Relaxed structures: P6/mmm LaCu2(10-11) on I4/mcm W2B(001)

4 cells of LaCu2(10-11) on 3 of W2B(001), with [11-2-3] along [010]; the film is strained by +5.0% and −4.1% in the plane and −0.5% along its normal. The learned potential PET-MAD placed the film on the substrate, for up to three pairs of terminations. DFT then relaxed up to 6 Å on each side of the interface, with the rest of the substrate held and the rest of the film rigid, and the same atoms of each slab alone.

The interface (30 B, 40 Cu, 20 La and 60 W atoms), relaxed in r2SCAN+rVV10:
150
Lattice="5.5419 0 0 0 16.6257 0 0 0 38.4" pbc="T T F"
B 0.002 0 7.694
B 2.773 2.767 7.691
B 0.002 5.542 7.694
B 2.773 8.309 7.691
B 0.002 11.084 7.694
B 2.773 13.851 7.691
W 1.821 0.953 8.412
W 4.589 1.816 8.411
W 0.956 3.723 8.412
W 3.728 4.586 8.409
W 1.821 6.495 8.412
W 4.589 7.358 8.411
W 0.956 9.265 8.412
W 3.728 10.128 8.409
W 1.821 12.036 8.412
W 4.589 12.9 8.411
W 0.956 14.807 8.412
W 3.728 15.67 8.409
B 2.773 2.767 9.62
B 0.001 5.54 9.619
B 2.773 8.309 9.62
B 0.001 11.082 9.619
B 2.773 13.851 9.62
B 0.001 16.624 9.619
W 3.722 0.947 10.77
W 0.951 1.821 10.77
W 4.593 3.721 10.767
W 1.821 4.591 10.77
W 3.722 6.489 10.77
W 0.951 7.363 10.77
W 4.593 9.263 10.767
W 1.821 10.133 10.77
W 3.722 12.031 10.77
W 0.951 12.905 10.77
W 4.593 14.805 10.767
W 1.821 15.674 10.77
B 0.002 -0.001 11.994
B 2.772 2.769 11.991
B 0.002 5.541 11.994
B 2.772 8.31 11.991
B 0.002 11.082 11.994
B 2.772 13.852 11.991
W 0.942 3.702 13.141
W 3.707 4.602 13.145
W 1.847 6.492 13.145
W 4.592 7.385 13.143
W 1.822 12.017 13.145
W 1.817 0.922 13.161
W 4.611 1.82 13.157
W 0.952 9.246 13.16
W 3.715 10.149 13.152
W 4.612 12.908 13.16
W 0.927 14.813 13.162
W 3.732 15.7 13.157
B 2.772 2.788 14.293
B 0.01 5.533 14.253
B 2.768 13.85 14.256
B 2.78 8.305 14.392
B 0.004 11.107 14.356
B 5.538 16.616 14.449
W 3.653 0.965 15.515
W 0.954 1.859 15.527
W 4.593 3.742 15.539
W 1.812 4.6 15.539
W 3.767 6.46 15.533
W 0.929 7.329 15.518
W 4.638 9.263 15.505
W 1.855 10.173 15.512
W 3.711 12.069 15.57
W 0.993 12.931 15.567
W 4.545 14.762 15.568
W 1.864 15.625 15.562
B 5.536 0.021 16.548
B 2.783 8.342 16.573
B 0.004 11.054 16.675
B 2.745 2.724 16.756
B 0.012 5.592 16.858
B 2.769 13.846 16.967
W 4.616 1.84 17.795
W 1.891 6.589 17.838
W 0.977 9.197 17.765
W 1.642 0.876 17.948
W 1.033 3.815 17.913
W 3.759 4.484 17.88
W 4.424 7.435 17.928
W 3.751 10.102 17.862
W 1.712 11.996 17.949
W 4.615 12.765 17.922
W 0.922 14.891 17.887
W 3.881 15.78 17.892
Cu 2.928 14.043 19.528
Cu 0.086 5.784 19.57
Cu 2.709 2.484 19.698
Cu 5.397 10.639 19.754
Cu 5.217 3.389 20.059
Cu 3.207 11.752 20.175
Cu 1.947 16.175 20.172
Cu 4.925 8.073 20.381
La 4.722 0.465 20.621
La 2.891 5.27 20.592
La 2.164 8.951 20.586
La 0.299 13.416 20.647
Cu 4.498 3.155 22.39
Cu 1.935 11.503 22.375
Cu 3.452 7.463 22.688
Cu 0.7 15.743 22.663
La 1.788 2.03 22.785
La 0.392 6.111 22.908
La 4.678 10.352 22.895
La 3.216 14.402 22.918
Cu 4.611 0.855 23.524
Cu 3.198 5 23.508
Cu 1.883 9.185 23.541
Cu 0.51 13.299 23.547
Cu 2.925 0.094 25.138
Cu 1.539 4.251 25.138
Cu 0.154 8.407 25.138
Cu 4.31 12.564 25.138
La 4.275 3.065 25.579
La 2.889 7.222 25.579
La 1.504 11.378 25.579
La 0.119 15.534 25.579
Cu 1.467 1.879 26.021
Cu 0.081 6.035 26.021
Cu 4.238 10.192 26.021
Cu 2.852 14.348 26.021
Cu 5.498 1.256 27.913
Cu 4.112 5.412 27.913
Cu 2.727 9.569 27.913
Cu 1.341 13.725 27.913
La 2.677 0.005 28.107
La 1.292 4.161 28.107
La 5.448 8.318 28.107
La 4.063 12.474 28.107
Cu 4.056 3.058 28.881
Cu 2.67 7.214 28.881
Cu 1.285 11.371 28.881
Cu 5.441 15.527 28.881
Cu 2.126 2.159 30.284
Cu 0.74 6.316 30.284
Cu 4.897 10.472 30.284
Cu 3.511 14.628 30.284
Cu 0.533 3.899 30.848
Cu 4.689 8.055 30.848
Cu 3.304 12.211 30.848
Cu 1.919 16.368 30.848
La 4.828 1.041 30.902
La 3.443 5.198 30.902
La 2.057 9.354 30.902
La 0.672 13.511 30.902

The strained slab of P6/mmm LaCu2(10-11) alone (40 Cu and 20 La atoms), relaxed in r2SCAN+rVV10:
60
Lattice="5.5419 0 0 0 16.6257 0 0 0 24" pbc="T T F"
Cu 1.974 2.155 6.511
Cu 0.589 6.312 6.511
Cu 4.745 10.468 6.511
Cu 3.36 14.624 6.511
La 4.668 0.914 6.72
La 3.282 5.07 6.72
La 1.897 9.226 6.72
La 0.511 13.383 6.72
Cu 0.49 3.932 7.138
Cu 4.646 8.088 7.138
Cu 3.261 12.245 7.138
Cu 1.875 16.401 7.138
Cu 4.388 3.135 8.805
Cu 3.002 7.291 8.805
Cu 1.617 11.448 8.805
Cu 0.232 15.604 8.805
La 1.631 1.98 9.366
La 0.245 6.136 9.366
La 4.402 10.292 9.366
La 3.016 14.449 9.366
Cu 4.377 0.785 9.754
Cu 2.992 4.941 9.754
Cu 1.606 9.098 9.754
Cu 0.221 13.254 9.754
Cu 2.805 0.092 11.553
Cu 1.42 4.249 11.553
Cu 0.034 8.405 11.553
Cu 4.191 12.562 11.553
La 4.155 3.063 11.995
La 2.77 7.22 11.995
La 1.384 11.376 11.995
La 5.541 15.532 11.995
Cu 1.347 1.877 12.437
Cu 5.503 6.033 12.437
Cu 4.118 10.19 12.437
Cu 2.732 14.346 12.437
Cu 5.378 1.254 14.328
Cu 3.992 5.41 14.328
Cu 2.607 9.567 14.328
Cu 1.221 13.723 14.328
La 2.558 0.003 14.522
La 1.172 4.159 14.522
La 5.328 8.316 14.522
La 3.943 12.472 14.522
Cu 3.936 3.056 15.296
Cu 2.551 7.212 15.296
Cu 1.165 11.369 15.296
Cu 5.322 15.525 15.296
Cu 2.006 2.157 16.699
Cu 0.621 6.313 16.699
Cu 4.777 10.47 16.699
Cu 3.392 14.626 16.699
La 4.708 1.039 17.318
Cu 0.413 3.897 17.263
La 3.323 5.196 17.318
Cu 4.57 8.053 17.263
La 1.937 9.352 17.318
Cu 3.184 12.209 17.263
La 0.552 13.508 17.318
Cu 1.799 16.366 17.263

The interface (30 B, 40 Cu, 20 La and 60 W atoms), relaxed in r2SCAN+rVV10:
150
Lattice="5.5419 0 0 0 16.6257 0 0 0 38.4" pbc="T T F"
B 2.771 2.765 7.555
B 2.771 8.307 7.555
B 2.771 13.849 7.555
W 1.791 0.972 8.32
W 4.569 1.786 8.319
W 0.974 3.752 8.316
W 3.76 4.561 8.315
W 1.791 6.514 8.32
W 4.569 7.328 8.319
W 0.974 9.294 8.316
W 3.76 10.103 8.315
W 1.791 12.056 8.32
W 4.569 12.87 8.319
W 0.974 14.836 8.316
W 3.76 15.645 8.315
B 2.771 2.768 9.449
B 2.771 8.31 9.449
B 2.771 13.852 9.449
B 0.001 -0.002 9.496
B 0.001 5.54 9.496
B 0.001 11.082 9.496
W 3.719 0.955 10.653
W 0.958 1.822 10.654
W 4.584 3.719 10.651
W 1.822 4.582 10.652
W 3.719 6.496 10.653
W 0.958 7.364 10.654
W 4.584 9.261 10.651
W 1.822 10.124 10.652
W 3.719 12.038 10.653
W 0.958 12.906 10.654
W 4.584 14.802 10.651
W 1.822 15.666 10.652
B 2.772 2.769 11.909
B 0.001 5.54 11.864
B 2.772 8.311 11.909
B 0.001 11.082 11.864
B 2.772 13.853 11.909
B 0.001 16.624 11.864
W 1.828 0.943 13.042
W 4.599 1.828 13.042
W 0.943 3.714 13.042
W 3.714 4.599 13.042
W 1.828 6.485 13.042
W 4.599 7.37 13.042
W 0.943 9.256 13.042
W 3.714 10.141 13.042
W 1.828 12.027 13.042
W 4.599 12.912 13.042
W 0.943 14.798 13.042
W 3.714 15.683 13.042
B 2.774 2.775 14.157
B 2.777 8.311 14.179
B 2.762 13.854 14.162
B 5.535 0.001 14.29
B 0.01 5.544 14.278
B 5.536 11.082 14.258
W 3.681 0.966 15.412
W 0.97 1.85 15.422
W 4.59 3.704 15.426
W 1.858 4.574 15.428
W 3.722 6.516 15.441
W 0.974 7.387 15.434
W 4.586 9.245 15.429
W 1.831 10.13 15.421
W 3.688 12.043 15.422
W 0.94 12.925 15.416
W 4.551 14.78 15.428
W 1.825 15.644 15.434
B 0.027 5.549 16.529
B 5.512 16.61 16.483
B 5.522 11.079 16.553
B 2.797 2.784 16.703
B 2.788 8.337 16.729
B 2.731 13.828 16.721
W 1.758 0.983 17.728
W 1.824 6.452 17.74
W 4.61 12.897 17.738
W 4.623 1.727 17.767
W 0.974 3.792 17.838
W 3.813 4.588 17.767
W 4.584 7.314 17.844
W 0.915 9.281 17.757
W 3.757 10.183 17.787
W 1.717 11.98 17.775
W 0.949 14.895 17.811
W 3.729 15.691 17.778
B 2.818 2.78 18.61
B 2.768 8.321 18.64
B 2.728 13.82 18.602
Cu 5.468 16.502 19.633
Cu 5.538 5.622 19.673
Cu 4.821 3.23 19.912
Cu 3.465 12.045 19.858
Cu 1.262 7.714 19.984
Cu 1.84 10.22 20.037
Cu 3.783 14.54 20.256
La 2.709 0.702 20.542
La 2.756 5.162 20.568
La 0.806 13.233 20.618
La 4.53 9.241 20.67
Cu 0.034 1.59 21.395
Cu 5.184 6.63 22.02
Cu 3.637 2.722 22.521
Cu 1.001 10.793 22.501
Cu 2.385 14.964 22.582
La 3.639 12.091 23.011
La 0.716 3.861 23.099
La 2.113 7.97 23.068
La 5.009 16.067 23.079
Cu 2.118 0.868 23.404
Cu 3.557 5.104 23.441
Cu 4.964 9.078 23.555
Cu 0.905 13.189 23.595
Cu 0.583 1.512 25.217
Cu 1.969 5.669 25.217
Cu 3.354 9.825 25.217
Cu 4.74 13.982 25.217
La 3.319 2.698 25.658
La 4.705 6.854 25.658
La 0.548 11.011 25.658
La 1.934 15.167 25.658
Cu 0.511 3.884 26.1
Cu 1.896 8.041 26.1
Cu 3.282 12.197 26.1
Cu 4.667 16.354 26.1
Cu 3.156 0.351 27.992
Cu 4.542 4.507 27.992
Cu 0.385 8.664 27.992
Cu 1.771 12.82 27.992
La 0.336 1.602 28.186
La 1.721 5.758 28.186
La 3.107 9.915 28.186
La 4.492 14.071 28.186
Cu 3.1 2.705 28.96
Cu 4.485 6.862 28.96
Cu 0.329 11.018 28.96
Cu 1.714 15.174 28.96
Cu 1.17 3.604 30.363
Cu 2.555 7.761 30.363
Cu 3.941 11.917 30.363
Cu 5.326 16.073 30.363
Cu 5.119 1.864 30.927
Cu 0.963 6.021 30.927
Cu 2.348 10.177 30.927
Cu 3.734 14.334 30.927
La 2.487 0.565 30.981
La 3.872 4.722 30.981
La 5.258 8.878 30.981
La 1.101 13.035 30.981

The interface (30 B, 40 Cu, 20 La and 60 W atoms), relaxed in r2SCAN+rVV10:
150
Lattice="5.5419 0 0 0 16.6257 0 0 0 35.84" pbc="T T F"
W 3.825 0.873 6.596
W 0.876 1.709 6.59
W 4.668 3.824 6.597
W 1.712 4.669 6.59
W 3.825 6.415 6.596
W 0.876 7.251 6.59
W 4.668 9.366 6.597
W 1.712 10.21 6.59
W 3.825 11.957 6.596
W 0.876 12.793 6.59
W 4.668 14.908 6.597
W 1.712 15.752 6.59
B 2.767 2.77 7.438
B 2.767 8.312 7.438
B 2.767 13.853 7.438
B 0 5.54 7.87
B 0 11.082 7.87
B 0 16.624 7.87
W 1.85 0.987 8.893
W 4.555 1.849 8.896
W 0.987 3.691 8.894
W 3.693 4.556 8.897
W 1.85 6.529 8.893
W 4.555 7.391 8.896
W 0.987 9.232 8.894
W 3.693 10.098 8.897
W 1.85 12.071 8.893
W 4.555 12.933 8.896
W 0.987 14.774 8.894
W 3.693 15.64 8.897
B 0.001 -0.001 10.027
B 0.001 5.54 10.027
B 0.001 11.082 10.027
B 2.772 2.77 10.187
B 2.772 8.312 10.187
B 2.772 13.853 10.187
W 3.714 0.943 11.282
W 0.943 1.828 11.282
W 4.599 3.714 11.282
W 1.828 4.599 11.282
W 3.714 6.485 11.282
W 0.943 7.37 11.282
W 4.599 9.256 11.282
W 1.828 10.141 11.282
W 3.714 12.027 11.282
W 0.943 12.912 11.282
W 4.599 14.798 11.282
W 1.828 15.683 11.282
B 2.769 8.303 12.448
B 2.766 13.858 12.42
B 2.777 2.775 12.458
B 0.004 5.536 12.456
B 5.53 11.092 12.504
B 0.002 16.617 12.488
W 0.929 9.245 13.645
W 3.687 10.138 13.648
W 1.839 0.937 13.655
W 4.607 1.824 13.674
W 0.948 3.713 13.671
W 3.736 4.596 13.68
W 1.814 6.479 13.672
W 4.597 7.346 13.662
W 1.813 12.042 13.661
W 4.57 12.934 13.668
W 0.954 14.788 13.68
W 3.728 15.661 13.688
B 2.794 2.773 14.839
B 2.748 8.33 14.817
B 5.514 11.087 14.772
B 5.521 5.516 14.906
B 2.756 13.833 14.917
B 0.008 16.623 14.856
W 4.562 9.266 15.944
W 3.728 0.956 15.996
W 0.99 1.828 16.022
W 1.865 4.599 15.998
W 3.727 6.562 16.048
W 0.999 7.336 16.016
W 1.731 10.132 16.025
W 3.67 11.986 15.992
W 1.802 15.662 16.005
W 4.594 3.698 16.109
W 0.889 12.846 16.053
W 4.579 14.808 16.098
B 0.018 5.56 16.812
B 2.744 13.836 16.812
B 0.009 0.005 16.936
B 2.764 2.741 16.988
B 2.759 8.371 16.985
B 5.44 11.028 17.003
Cu 5.213 1.582 18.217
Cu 3.97 5.319 18.231
Cu 3.251 10.078 18.165
Cu 1.27 14.139 18.25
Cu 1.305 11.537 18.546
Cu 2.736 7.283 18.788
La 0.105 8.525 18.769
La 2.442 0.331 18.863
Cu 5.216 15.795 18.902
Cu 3.755 3.137 19.023
La 1.138 4.327 19.007
La 4.115 12.869 18.989
Cu 5.492 10.954 20.844
Cu 1.351 6.874 20.981
Cu 4.019 15.172 21.021
Cu 2.568 2.645 21.087
La 2.647 9.799 21.289
La 5.257 1.454 21.411
La 3.952 5.662 21.392
La 1.191 13.906 21.395
Cu 2.514 0.284 21.943
Cu 5.381 8.629 21.898
Cu 1.18 4.504 21.986
Cu 4.001 12.741 21.972
Cu 5.078 3.73 23.62
Cu 3.693 7.886 23.62
Cu 2.308 12.042 23.62
Cu 0.922 16.199 23.62
La 2.272 2.544 24.062
La 0.887 6.7 24.062
La 5.043 10.857 24.062
La 3.658 15.013 24.062
Cu 5.006 1.358 24.503
Cu 3.62 5.514 24.503
Cu 2.235 9.67 24.503
Cu 0.849 13.827 24.503
Cu 3.495 0.735 26.395
Cu 2.109 4.891 26.395
Cu 0.724 9.048 26.395
Cu 4.88 13.204 26.395
La 4.831 3.64 26.589
La 3.446 7.796 26.589
La 2.06 11.953 26.589
La 0.674 16.109 26.589
Cu 2.053 2.537 27.363
Cu 0.668 6.693 27.363
Cu 4.824 10.849 27.363
Cu 3.439 15.006 27.363
Cu 0.123 1.638 28.766
Cu 4.28 5.794 28.766
Cu 2.894 9.951 28.766
Cu 1.509 14.107 28.766
Cu 4.072 3.377 29.33
Cu 2.687 7.534 29.33
Cu 1.301 11.69 29.33
Cu 5.458 15.847 29.33
La 2.825 0.52 29.385
La 1.44 4.676 29.385
La 0.054 8.833 29.385
La 4.211 12.989 29.385
